Relaxed structures: I-42d CuBSe2(101) on P63mc ZnO(11-20)

2 cells of CuBSe2(101) on 2 of ZnO(11-20), with [010] along [0001]; the film is strained by +1.9% and −1.4% in the plane and +0.2% along its normal. The learned potential PET-MAD placed the film on the substrate, for up to three pairs of terminations. DFT then relaxed up to 6 Å on each side of the interface, with the rest of the substrate held and the rest of the film rigid, and the same atoms of each slab alone.

The interface (16 B, 16 Cu, 56 O, 32 Se and 56 Zn atoms), relaxed in r2SCAN+rVV10:
176
Lattice="5.2019 0 0 0 11.1961 0 0 0 53.76" pbc="T T F"
O 3.242 0.98 7.023
O 0.642 4.628 7.026
O 3.242 6.578 7.023
O 0.642 10.227 7.026
Zn 5.065 0.711 7.269
Zn 2.465 4.895 7.271
Zn 5.065 6.309 7.269
Zn 2.465 10.493 7.271
O 0.631 1.843 8.645
Zn 2.601 1.911 8.594
Zn 0 3.692 8.592
O 3.232 3.761 8.644
O 0.631 7.442 8.645
Zn 2.601 7.509 8.594
Zn 0 9.29 8.592
O 3.232 9.359 8.644
O 3.218 0.95 10.241
O 0.618 4.651 10.242
O 3.218 6.548 10.241
O 0.618 10.249 10.242
Zn 5.193 0.916 10.275
Zn 2.592 4.683 10.277
Zn 5.193 6.514 10.275
Zn 2.592 10.281 10.277
O 0.627 1.866 11.864
Zn 2.603 1.866 11.864
Zn 0.002 3.732 11.864
O 3.228 3.732 11.864
O 0.627 7.464 11.864
Zn 2.603 7.464 11.864
Zn 0.002 9.33 11.864
O 3.228 9.33 11.864
Zn 0.002 0.933 13.48
O 3.228 0.933 13.48
O 0.627 4.665 13.48
Zn 2.603 4.665 13.48
Zn 0.002 6.531 13.48
O 3.228 6.531 13.48
O 0.627 10.263 13.48
Zn 2.603 10.263 13.48
O 0.627 1.866 15.096
Zn 2.603 1.866 15.096
Zn 0.002 3.732 15.096
O 3.228 3.732 15.096
O 0.627 7.464 15.096
Zn 2.603 7.464 15.096
Zn 0.002 9.33 15.096
O 3.228 9.33 15.096
Zn 0.002 0.933 16.712
O 3.228 0.933 16.712
O 0.627 4.665 16.712
Zn 2.603 4.665 16.712
Zn 0.002 6.531 16.712
O 3.228 6.531 16.712
O 0.627 10.263 16.712
Zn 2.603 10.263 16.712
O 0.627 1.866 18.328
Zn 2.603 1.866 18.328
Zn 0.002 3.732 18.328
O 3.228 3.732 18.328
O 0.627 7.464 18.328
Zn 2.603 7.464 18.328
Zn 0.002 9.33 18.328
O 3.228 9.33 18.328
Zn 0.002 0.933 19.944
O 3.228 0.933 19.944
O 0.627 4.665 19.944
Zn 2.603 4.665 19.944
Zn 0.002 6.531 19.944
O 3.228 6.531 19.944
O 0.627 10.263 19.944
Zn 2.603 10.263 19.944
O 0.627 1.866 21.56
Zn 2.603 1.866 21.56
Zn 0.002 3.732 21.56
O 3.228 3.732 21.56
O 0.627 7.464 21.56
Zn 2.603 7.464 21.56
Zn 0.002 9.33 21.56
O 3.228 9.33 21.56
Zn 2.585 4.679 23.148
O 3.209 0.934 23.185
Zn 5.184 0.938 23.172
O 0.611 4.676 23.175
O 3.245 6.53 23.169
Zn 0.018 6.551 23.196
O 0.638 10.28 23.151
Zn 2.606 10.264 23.158
O 3.159 3.686 24.737
Zn 5.125 3.727 24.748
O 3.29 9.32 24.734
Zn 2.522 1.831 24.791
O 0.549 1.863 24.814
O 0.696 7.472 24.818
Zn 2.682 7.456 24.812
Zn 0.058 9.335 24.762
Zn 2.485 4.628 26.307
O 3.361 6.391 26.328
O 0.754 10.383 26.299
Zn 5.083 0.964 26.436
O 0.51 4.611 26.4
Zn 2.738 10.234 26.381
O 3.105 0.956 26.467
Zn 0.146 6.53 26.46
O 3.674 9.057 27.653
Zn 0.43 9.271 27.809
Zn 2.211 1.861 28.009
O 2.85 3.681 27.966
Zn 4.814 3.748 27.961
Zn 3.002 7.267 28.019
O 1.075 7.499 27.971
O 0.228 1.915 28.124
Cu 1.629 4.579 29.292
Cu 3.891 9.631 29.496
Cu 4.294 1.15 29.587
Se 4.751 5.624 29.683
Se 2.152 11.107 29.658
Cu 1.392 7.178 30.031
Se 2.658 3.469 31.133
Se 0.109 9.098 31.168
B 3.906 5.092 31.49
B 1.334 10.814 31.522
Se 0.161 1.303 31.907
Se 2.796 6.881 31.928
B 1.261 2.986 32.571
B 3.867 8.582 32.596
Se 0.007 4.599 32.999
Se 2.623 10.212 33.014
Cu 3.921 0.862 33.719
Cu 1.316 6.43 33.714
Se 2.321 2.507 34.316
Se 4.934 8.099 34.321
Cu 3.855 4.232 34.891
Cu 1.254 9.83 34.891
Se 5.168 0.463 35.685
Se 2.567 6.061 35.685
B 1.265 2.065 36.053
B 3.866 7.663 36.053
Se 0.201 3.784 36.631
Se 2.802 9.382 36.631
B 1.265 5.5 37.213
B 3.865 11.098 37.213
Se 2.569 1.506 37.576
Se 5.17 7.104 37.576
Cu 3.852 3.338 38.368
Cu 1.251 8.936 38.368
Se 2.34 5.072 38.949
Se 4.941 10.671 38.949
Cu 1.254 1.211 39.525
Cu 3.855 6.809 39.525
Se 5.168 3.041 40.319
Se 2.567 8.639 40.319
B 1.265 4.642 40.687
B 3.866 10.241 40.687
Se 2.802 0.763 41.264
Se 0.201 6.361 41.264
B 3.87 2.483 41.837
B 1.269 8.081 41.837
Se 2.567 4.069 42.211
Se 5.168 9.667 42.211
Cu 1.237 0.302 43.01
Cu 3.838 5.901 43.01
Se 4.937 2.063 43.564
Se 2.336 7.661 43.564
Cu 1.323 3.7 44.199
Cu 3.924 9.298 44.199
Se 0.039 5.559 44.895
Se 2.64 11.158 44.895
B 3.877 1.697 45.318
B 1.276 7.295 45.318
B 3.576 5.156 45.85
B 0.976 10.754 45.85
Se 2.795 3.322 46.051
Se 0.194 8.92 46.051
Se 5.198 1.039 46.737
Se 2.597 6.637 46.737

The strained slab of I-42d CuBSe2(101) alone (16 B, 16 Cu and 32 Se atoms), relaxed in r2SCAN+rVV10:
64
Lattice="5.2019 0 0 0 11.1961 0 0 0 30.72" pbc="T T F"
Se 1.941 0.046 6.743
Se 4.543 5.644 6.743
Cu 1.204 4.489 6.994
Cu 3.805 10.087 6.993
Cu 3.636 1.351 7.769
Cu 1.036 6.949 7.769
Se 2.665 3.469 8.336
Se 0.064 9.066 8.335
B 3.952 5.125 8.648
B 1.351 10.723 8.648
Se 0.226 1.224 9.255
Se 2.827 6.822 9.255
B 1.278 2.945 9.836
B 3.879 8.543 9.836
Se 0.006 4.548 10.21
Se 2.607 10.146 10.21
Cu 3.886 0.785 10.983
Cu 1.285 6.383 10.983
Se 2.359 2.496 11.566
Se 4.96 8.094 11.566
Cu 3.878 4.223 12.137
Cu 1.277 9.821 12.137
Se 5.19 0.454 12.931
Se 2.59 6.052 12.931
B 1.287 2.056 13.299
B 3.888 7.654 13.299
Se 0.223 3.775 13.877
Se 2.824 9.373 13.877
B 1.287 5.49 14.459
B 3.888 11.088 14.459
Se 2.591 1.497 14.822
Se 5.192 7.095 14.822
Cu 3.875 3.329 15.615
Cu 1.274 8.927 15.615
Se 2.362 5.064 16.195
Se 4.963 10.662 16.195
Cu 1.277 1.202 16.771
Cu 3.878 6.8 16.771
Se 5.19 3.032 17.565
Se 2.59 8.63 17.565
B 1.287 4.633 17.933
B 3.888 10.232 17.933
Se 2.824 0.754 18.511
Se 0.223 6.352 18.511
B 3.892 2.474 19.084
B 1.291 8.072 19.084
Se 2.59 4.06 19.457
Se 5.191 9.658 19.457
Cu 1.259 0.293 20.256
Cu 3.86 5.891 20.256
Se 4.96 2.054 20.811
Se 2.359 7.652 20.811
Cu 1.346 3.691 21.445
Cu 3.947 9.289 21.445
Se 0.062 5.551 22.142
Se 2.663 11.149 22.142
B 3.899 1.688 22.564
B 1.298 7.286 22.564
B 3.599 5.147 23.097
B 0.998 10.745 23.097
Se 2.817 3.313 23.298
Se 0.216 8.911 23.298
Se 0.019 1.03 23.983
Se 2.62 6.628 23.983

The interface (16 B, 16 Cu, 56 O, 32 Se and 56 Zn atoms), relaxed in r2SCAN+rVV10:
176
Lattice="5.2019 0 0 0 11.1961 0 0 0 53.76" pbc="T T F"
O 3.242 0.98 6.843
O 0.642 4.628 6.846
O 3.242 6.578 6.843
O 0.642 10.227 6.846
Zn 5.065 0.711 7.089
Zn 2.465 4.895 7.091
Zn 5.065 6.309 7.089
Zn 2.465 10.493 7.091
Zn 2.601 1.911 8.414
Zn 0 3.692 8.412
Zn 2.601 7.509 8.414
Zn 0 9.29 8.412
O 0.631 1.843 8.465
O 3.232 3.761 8.464
O 0.631 7.442 8.465
O 3.232 9.359 8.464
O 3.218 0.95 10.061
Zn 5.193 0.916 10.095
O 0.618 4.651 10.062
Zn 2.592 4.683 10.097
O 3.218 6.548 10.061
Zn 5.193 6.514 10.095
O 0.618 10.249 10.062
Zn 2.592 10.281 10.097
O 0.627 1.866 11.684
Zn 2.603 1.866 11.684
Zn 0.002 3.732 11.684
O 3.228 3.732 11.684
O 0.627 7.464 11.684
Zn 2.603 7.464 11.684
Zn 0.002 9.33 11.684
O 3.228 9.33 11.684
Zn 0.002 0.933 13.3
O 3.228 0.933 13.3
O 0.627 4.665 13.3
Zn 2.603 4.665 13.3
Zn 0.002 6.531 13.3
O 3.228 6.531 13.3
O 0.627 10.263 13.3
Zn 2.603 10.263 13.3
O 0.627 1.866 14.916
Zn 2.603 1.866 14.916
Zn 0.002 3.732 14.916
O 3.228 3.732 14.916
O 0.627 7.464 14.916
Zn 2.603 7.464 14.916
Zn 0.002 9.33 14.916
O 3.228 9.33 14.916
Zn 0.002 0.933 16.532
O 3.228 0.933 16.532
O 0.627 4.665 16.532
Zn 2.603 4.665 16.532
Zn 0.002 6.531 16.532
O 3.228 6.531 16.532
O 0.627 10.263 16.532
Zn 2.603 10.263 16.532
O 0.627 1.866 18.148
Zn 2.603 1.866 18.148
Zn 0.002 3.732 18.148
O 3.228 3.732 18.148
O 0.627 7.464 18.148
Zn 2.603 7.464 18.148
Zn 0.002 9.33 18.148
O 3.228 9.33 18.148
Zn 0.002 0.933 19.764
O 3.228 0.933 19.764
O 0.627 4.665 19.764
Zn 2.603 4.665 19.764
Zn 0.002 6.531 19.764
O 3.228 6.531 19.764
O 0.627 10.263 19.764
Zn 2.603 10.263 19.764
O 0.627 1.866 21.38
Zn 2.603 1.866 21.38
Zn 0.002 3.732 21.38
O 3.228 3.732 21.38
O 0.627 7.464 21.38
Zn 2.603 7.464 21.38
Zn 0.002 9.33 21.38
O 3.228 9.33 21.38
O 3.226 0.924 22.979
Zn 5.196 0.914 22.983
O 0.603 4.669 23.013
Zn 2.583 4.657 22.987
O 3.214 6.525 23.006
Zn 5.185 6.533 22.961
O 0.625 10.248 23.004
Zn 2.595 10.266 22.981
O 3.252 9.315 24.545
O 0.61 1.811 24.612
Zn 2.585 1.804 24.615
Zn 5.162 3.644 24.577
O 3.195 3.68 24.562
O 0.617 7.491 24.61
Zn 2.592 7.491 24.616
Zn 0.005 9.382 24.658
Zn 5.048 6.361 25.911
O 3.205 0.86 26.224
O 0.559 4.647 26.208
Zn 2.521 4.57 26.202
O 3.158 6.436 26.187
Zn 5.171 0.913 26.284
Zn 2.71 10.168 26.265
O 0.74 10.261 26.275
O 3.567 9.028 27.513
Zn 2.389 1.885 27.697
O 3.134 3.627 27.717
O 0.501 1.922 27.809
Zn 5.01 3.658 27.753
Zn 0.172 9.344 27.862
Zn 3.066 7.276 27.974
O 1.25 7.722 28.554
Se 4.547 5.931 29.521
Se 2.359 0.294 29.844
B 0.81 7.498 29.824
Se 4.964 9.352 30.438
Se 2.287 3.661 30.522
B 3.166 1.868 30.762
B 3.322 5.366 31.105
B 0.837 10.943 31.129
Se 2.064 6.989 31.439
Se 4.907 1.511 31.53
Cu 3.401 8.816 32.168
Cu 0.822 3.397 32.341
Se 4.449 5.031 32.835
Se 1.902 10.551 32.869
Cu 3.422 1.149 33.32
Cu 0.786 6.746 33.402
Se 2.126 2.953 34.226
Se 4.691 8.564 34.178
B 3.402 4.566 34.571
B 0.799 10.146 34.57
Se 4.931 0.675 35.143
Se 2.33 6.273 35.143
B 0.793 2.39 35.726
B 3.394 7.988 35.726
Se 4.699 3.995 36.089
Se 2.098 9.593 36.089
Cu 3.381 0.229 36.881
Cu 0.78 5.827 36.881
Se 1.869 1.963 37.462
Se 4.47 7.561 37.462
Cu 3.384 3.7 38.038
Cu 0.783 9.298 38.038
Se 2.096 5.529 38.831
Se 4.697 11.127 38.831
B 0.794 1.533 39.199
B 3.395 7.131 39.199
Se 4.931 3.252 39.777
Se 2.33 8.85 39.777
B 0.793 4.968 40.359
B 3.394 10.566 40.359
Se 2.098 0.974 40.722
Se 4.699 6.572 40.722
Cu 3.381 2.806 41.515
Cu 0.78 8.404 41.515
Se 1.868 4.537 42.09
Se 4.469 10.135 42.09
Cu 0.778 0.662 42.656
Cu 3.379 6.261 42.656
Se 4.714 2.496 43.454
Se 2.113 8.094 43.454
B 0.79 4.098 43.824
B 3.391 9.696 43.824
Se 2.327 0.228 44.381
Se 4.928 5.826 44.381
B 3.449 1.916 45.017
B 0.848 7.514 45.017
Se 2.167 3.589 45.328
Se 4.768 9.188 45.328
Cu 0.536 0.102 45.879
Cu 3.137 5.7 45.879
Cu 0.714 2.546 46.658
Cu 3.315 8.144 46.658
Se 4.051 1.393 46.919
Se 1.45 6.991 46.919

The strained slab of I-42d CuBSe2(101) alone (16 B, 16 Cu and 32 Se atoms), relaxed in r2SCAN+rVV10:
64
Lattice="5.2019 0 0 0 11.1961 0 0 0 30.72" pbc="T T F"
Se 2.105 0.464 6.751
Se 4.707 6.062 6.752
Se 2.333 3.759 7.424
Se 4.935 9.357 7.424
B 3.099 1.915 7.675
B 0.498 7.513 7.675
B 3.406 5.373 8.168
B 0.805 10.972 8.169
Se 4.777 1.505 8.591
Se 2.176 7.103 8.592
Cu 0.863 3.354 9.263
Cu 3.464 8.952 9.263
Se 4.469 5.003 9.91
Se 1.868 10.601 9.91
Cu 3.376 1.166 10.453
Cu 0.774 6.764 10.453
Se 2.099 2.997 11.262
Se 4.7 8.595 11.262
B 3.406 4.579 11.636
B 0.805 10.177 11.636
Se 4.932 0.701 12.209
Se 2.331 6.299 12.209
B 0.794 2.416 12.791
B 3.395 8.014 12.791
Se 4.699 4.021 13.154
Se 2.099 9.619 13.154
Cu 3.381 0.255 13.947
Cu 0.78 5.853 13.947
Se 1.869 1.989 14.527
Se 4.47 7.587 14.527
Cu 3.385 3.726 15.104
Cu 0.783 9.324 15.104
Se 2.096 5.555 15.897
Se 4.697 11.153 15.897
B 0.794 1.559 16.265
B 3.395 7.157 16.265
Se 4.932 3.278 16.843
Se 2.331 8.876 16.843
B 0.794 4.993 17.425
B 3.395 10.591 17.425
Se 2.099 1 17.788
Se 4.699 6.598 17.788
Cu 3.381 2.832 18.581
Cu 0.78 8.43 18.581
Se 1.869 4.563 19.156
Se 4.47 10.161 19.156
Cu 0.779 0.688 19.722
Cu 3.38 6.286 19.722
Se 4.715 2.522 20.52
Se 2.114 8.12 20.52
B 0.791 4.124 20.89
B 3.392 9.722 20.89
Se 2.327 0.254 21.447
Se 4.928 5.851 21.447
B 3.449 1.942 22.082
B 0.848 7.54 22.082
Se 2.168 3.615 22.394
Se 4.769 9.213 22.394
Cu 0.537 0.128 22.944
Cu 3.138 5.726 22.944
Cu 0.715 2.572 23.724
Cu 3.316 8.17 23.724
Se 4.052 1.419 23.985
Se 1.451 7.017 23.985
